Relaxed structures: I-43d Bi4Ge3O12(100) on Fm-3m Rb2O(100)

1 cell of Bi4Ge3O12(100) on 5 of Rb2O(100), with [010] along [01-3]; the film is strained by +1.3% and +1.3% in the plane and −0.5% along its normal. The learned potential PET-MAD placed the film on the substrate, for up to three pairs of terminations. DFT then relaxed up to 6 Å on each side of the interface, with the rest of the substrate held and the rest of the film rigid, and the same atoms of each slab alone.

The interface (28 Bi, 21 Ge, 114 O and 60 Rb atoms), relaxed in r2SCAN+rVV10:
223
Lattice="4.7417 9.4834 0 -9.4834 4.7417 0 0 0 56" pbc="T T F"
Rb -7.096 4.761 7.566
Rb -2.354 4.761 7.566
Rb -7.096 9.502 7.566
Rb -2.355 9.502 7.566
Rb 2.387 9.502 7.566
O -2.378 2.385 9.043
O -7.12 7.127 9.043
O -2.378 7.127 9.043
O 2.364 7.127 9.043
O -2.378 11.868 9.043
Rb -4.747 2.374 10.419
Rb -0.005 2.374 10.419
Rb -4.747 7.116 10.419
Rb -0.005 7.116 10.419
Rb -4.747 11.857 10.419
Rb -7.116 4.746 10.873
Rb -2.375 4.746 10.873
Rb 2.367 4.746 10.873
Rb -2.375 9.488 10.873
Rb 2.367 9.488 10.873
O -0.006 0.003 12.41
O -4.748 4.745 12.41
O -0.006 4.745 12.41
O -4.748 9.486 12.41
O -0.006 9.486 12.41
Rb -4.742 2.371 14.057
Rb 0 2.371 14.057
Rb -7.113 4.742 14.057
Rb -2.371 4.742 14.057
Rb 2.371 4.742 14.057
Rb -4.742 7.113 14.057
Rb 0 7.113 14.057
Rb -2.371 9.483 14.057
Rb 2.371 9.483 14.057
Rb -4.742 11.854 14.057
O -2.371 2.371 15.734
O -7.113 7.113 15.734
O -2.371 7.113 15.734
O 2.371 7.113 15.734
O -2.371 11.854 15.734
Rb -4.742 2.371 17.41
Rb 0 2.371 17.41
Rb -7.113 4.742 17.41
Rb -2.371 4.742 17.41
Rb 2.371 4.742 17.41
Rb -4.742 7.113 17.41
Rb 0 7.113 17.41
Rb -2.371 9.483 17.41
Rb 2.371 9.483 17.41
Rb -4.742 11.854 17.41
O 0 0 19.087
O -4.742 4.742 19.087
O 0 4.742 19.087
O -4.742 9.483 19.087
O 0 9.483 19.087
Rb -4.742 2.371 20.763
Rb 0 2.371 20.763
Rb -7.113 4.742 20.763
Rb -2.371 4.742 20.763
Rb 2.371 4.742 20.763
Rb -4.742 7.113 20.763
Rb 0 7.113 20.763
Rb -2.371 9.483 20.763
Rb 2.371 9.483 20.763
Rb -4.742 11.854 20.763
O -7.165 7.13 22.158
O -2.414 11.749 22.211
O -2.366 2.424 22.337
O -2.235 7.052 22.442
O 2.289 7.247 22.396
Rb -4.898 2.559 23.88
Rb -2.359 9.47 24.029
Rb -4.795 11.879 24.013
Rb -2.157 4.653 24.123
Rb -5.272 7.124 24.093
Rb 0.115 7.222 24.104
Rb 2.399 9.712 24.156
Rb 0.496 2.201 24.377
O -0.012 9.853 25.431
O -4.406 4.665 25.488
O -4.494 9.53 25.541
O 4.577 9.319 25.65
Rb 2.384 5.029 25.683
Rb -7.007 4.424 25.935
O -7.01 7.125 26.397
O -0.48 5.083 26.494
Rb -3.307 6.874 26.579
Rb -3.73 2.627 27.176
Rb -0.063 8.255 27.472
Rb -3.432 10.937 27.461
Ge -6.841 7.025 28.086
Rb -0.606 0.419 28.223
Bi -0.303 4.775 28.521
O -5.136 7.269 28.613
O -7.162 5.396 28.737
O 1.247 6.278 28.69
O -2.532 8.617 28.784
O 1.552 3.393 28.944
Bi -6.462 10.127 29.32
O -1.97 2.909 29.407
O -5.357 12.023 29.59
Ge -3.798 7.841 29.67
O -4.743 2.703 30.1
Bi -1.031 10.133 30.283
Bi -6.046 4.737 30.446
O -3.191 6.362 30.364
O -2.745 12.729 30.453
Ge -3.058 2.858 30.731
O -4.654 9.009 30.652
Ge -4.39 12.454 30.972
O -0.594 5.186 31.322
O 2.423 5.408 31.348
O 4.298 9.194 31.557
O -2.433 1.557 31.801
Bi 1.832 8.912 31.785
Bi 0.095 1.832 31.861
O -3.378 4.06 32.008
Ge 0.878 5.327 32.216
O -7.322 5.711 32.198
O -0.24 9.616 32.303
O -4.36 11.367 32.339
Bi -2.554 6 32.359
O -4.76 6.648 32.742
Bi -4.962 9.267 32.737
O -2.856 8.761 32.794
O 1.014 3.798 33.122
O 0.919 6.829 33.133
Ge -6.133 5.945 33.529
Ge -1.474 9.468 33.566
O -0.151 1.431 33.919
O 2.102 9.214 33.926
O -1.637 11.073 34.246
O -5.935 4.342 34.252
Bi -4.197 3.004 34.404
Bi -3.378 12.408 34.403
O -3.105 4.86 34.841
O -6.631 7.027 34.815
O -0.94 8.388 34.818
Ge 3.33 10.077 34.828
O -4.467 10.551 34.839
Bi 0.996 3.372 35.254
Bi 0.916 7.295 35.252
O 2.33 5.114 35.407
O -0.42 5.557 35.405
O -2.244 1.863 35.718
O 4.158 8.804 35.717
Ge -2.011 5.339 36.13
Ge -5.561 10.072 36.129
O -4.648 2.995 36.533
O -2.929 12.409 36.534
O -2.756 6.75 36.869
O -4.814 8.662 36.868
Bi -5.373 6.555 37.014
Bi -2.193 8.857 37.013
O -1.788 4.181 37.433
O -7.375 7.33 37.431
O -0.196 8.077 37.431
O -5.785 11.232 37.43
Ge -1.417 12.446 37.432
Bi -2.567 2.182 37.85
Bi -5.004 13.227 37.85
O -0.46 1.622 37.995
O 2.373 9.05 37.995
O -6.194 4.475 38.328
O -1.38 10.936 38.331
Ge 0.95 2.367 38.734
Ge 0.962 8.303 38.733
O -5.055 6.88 39.145
O -2.51 8.535 39.147
O 0.734 3.96 39.453
O 1.178 6.713 39.459
Bi -1.008 5.295 39.61
Bi -6.567 10.116 39.611
O -2.096 3.439 40.046
O -8.053 6.017 40.025
Ge -3.783 7.706 40.035
O 0.482 9.398 40.022
O -5.476 11.973 40.048
Bi -6.197 4.924 40.459
Bi -1.374 10.485 40.461
O -4.782 2.743 40.614
O -2.791 12.67 40.612
O -2.955 6.434 40.924
O -4.615 8.976 40.925
Ge -3.19 2.963 41.333
Ge -4.397 12.479 41.322
O -0.542 5.377 41.692
O 2.47 5.304 41.778
O 4.338 9.179 41.945
O -2.474 1.623 42.209
Bi 0.227 1.803 42.172
Bi 1.676 8.99 42.259
O -7.198 5.869 42.483
O -3.317 4.076 42.715
Ge 0.943 5.389 42.651
O -4.219 11.394 42.707
O -0.265 9.966 42.783
Bi -4.933 9.257 43.041
Bi -2.54 6.28 43.054
O -4.654 6.697 43.057
O -2.768 8.72 43.184
O 0.74 6.979 43.398
O 0.716 3.849 43.486
Ge -6.094 6.057 43.863
Ge -1.455 9.566 44.072
O 0.226 1.159 44.197
O 2.258 9.114 44.333
O -6.043 4.44 44.547
Bi -3.307 12.835 44.532
Bi -3.739 2.942 44.619
O -2.026 11.074 44.777
O -6.386 7.409 44.899
O 2.317 5.47 45.069
Ge 3.584 10.037 45.129
O -0.826 8.438 45.207
O -3.034 4.825 45.307
Bi 1.343 3.716 45.518
Bi 1.069 7.306 45.508
O -1.984 2.065 45.569
O -0.397 5.529 45.74
O -5.027 13.534 45.989
Ge -1.838 5.078 46.581
O -2.076 4.871 48.179

The strained slab of I-43d Bi4Ge3O12(100) alone (28 Bi, 21 Ge and 84 O atoms), relaxed in r2SCAN+rVV10:
133
Lattice="4.7417 9.4834 0 -9.4834 4.7417 0 0 0 33.6" pbc="T T F"
O 1.364 3.459 6.519
O -5.485 7.219 7.623
Ge -7.308 7.288 7.72
Bi -0.201 4.562 7.939
O -7.659 5.612 8.128
O 1.058 6.271 8.083
O -2.69 8.742 8.066
Bi -6.502 10.307 8.28
Ge -4.039 7.747 8.579
O -5.523 12.148 8.616
O -1.689 2.817 8.979
O 1.379 3.438 9.093
O 0.037 11.564 9.082
Bi -6.152 4.73 9.275
O -3.474 6.233 9.252
O -2.753 12.55 9.398
Bi -1.827 10.271 9.477
O -4.921 8.851 9.615
Ge -3.182 2.573 9.821
Ge -4.453 12.423 9.937
O -0.532 5.166 10.131
O 2.548 5.63 10.465
Bi -0.063 1.787 10.69
Bi 1.797 8.719 10.822
O 4.29 9.003 10.811
O -3.652 3.925 10.919
O -2.528 1.377 10.993
O -7.18 5.59 11.014
Ge 0.927 5.264 11.095
O -0.345 9.475 11.09
O -4.12 11.126 11.099
Bi -2.71 5.855 11.209
O -2.852 8.75 11.519
Bi -5.07 9.173 11.667
O -4.705 6.596 11.822
O 0.937 3.738 12.009
O 0.755 6.767 12.037
Ge -6.13 5.811 12.444
Ge -1.479 9.323 12.454
O -0.213 1.363 12.866
O 2.05 8.986 12.896
O -1.679 10.937 13.147
O -5.977 4.206 13.152
Bi -4.239 2.868 13.305
Bi -3.421 12.272 13.303
O -3.147 4.724 13.741
O -6.673 6.891 13.716
O -0.983 8.252 13.719
Ge 3.287 9.941 13.728
O -4.51 10.415 13.739
Bi 0.954 3.236 14.155
Bi 0.874 7.159 14.153
O 2.288 4.978 14.307
O -0.463 5.421 14.305
O -2.286 1.727 14.618
O 4.115 8.669 14.617
Ge -2.053 5.203 15.031
Ge -5.603 9.936 15.03
O -4.691 2.859 15.433
O -2.971 12.273 15.435
O -2.798 6.614 15.77
O -4.856 8.526 15.769
Bi -5.416 6.419 15.915
Bi -2.236 8.721 15.914
O -1.83 4.045 16.334
O -7.417 7.194 16.331
O -0.239 7.941 16.332
O -5.828 11.096 16.331
Ge -1.46 12.31 16.332
Bi -2.609 2.046 16.75
Bi -5.047 13.091 16.75
O -0.503 1.486 16.895
O 2.33 8.914 16.895
O -6.236 4.339 17.228
O -1.422 10.8 17.232
Ge 0.908 2.231 17.634
Ge 0.92 8.167 17.634
O -5.097 6.744 18.046
O -2.552 8.399 18.047
O 0.691 3.825 18.354
O 1.136 6.577 18.359
Bi -1.05 5.16 18.51
Bi -6.61 9.98 18.512
O -2.139 3.303 18.946
O -8.095 5.881 18.926
Ge -3.825 7.571 18.935
O 0.439 9.262 18.923
O -5.518 11.837 18.948
Bi -6.239 4.788 19.36
Bi -1.417 10.349 19.362
O -4.825 2.607 19.515
O -2.834 12.534 19.512
O -2.997 6.298 19.824
O -4.657 8.84 19.825
Ge -3.233 2.828 20.233
Ge -4.44 12.343 20.223
O -0.585 5.241 20.593
O 2.428 5.168 20.679
O 4.295 9.043 20.845
O -2.516 1.487 21.109
Bi 0.185 1.667 21.073
Bi 1.634 8.854 21.159
O -7.24 5.733 21.384
O -3.359 3.94 21.616
Ge 0.901 5.253 21.552
O -4.262 11.258 21.607
O -0.307 9.831 21.683
Bi -4.975 9.121 21.942
Bi -2.582 6.144 21.955
O -4.697 6.561 21.957
O -2.811 8.584 22.084
O 0.698 6.843 22.298
O 0.674 3.713 22.387
Ge -6.136 5.921 22.764
Ge -1.497 9.43 22.973
O 0.184 1.024 23.098
O 2.216 8.978 23.233
O -6.085 4.304 23.448
Bi -3.349 12.7 23.433
Bi -3.781 2.807 23.519
O -2.069 10.938 23.678
O -6.429 7.273 23.799
O 2.275 5.334 23.969
Ge 3.542 9.901 24.029
O -0.869 8.302 24.107
O -3.077 4.689 24.208
Bi 1.3 3.58 24.419
Bi 1.026 7.17 24.408
O -2.027 1.929 24.469
O -0.439 5.393 24.64
O -5.07 13.398 24.89
Ge -1.88 4.942 25.482
O -2.118 4.735 27.079
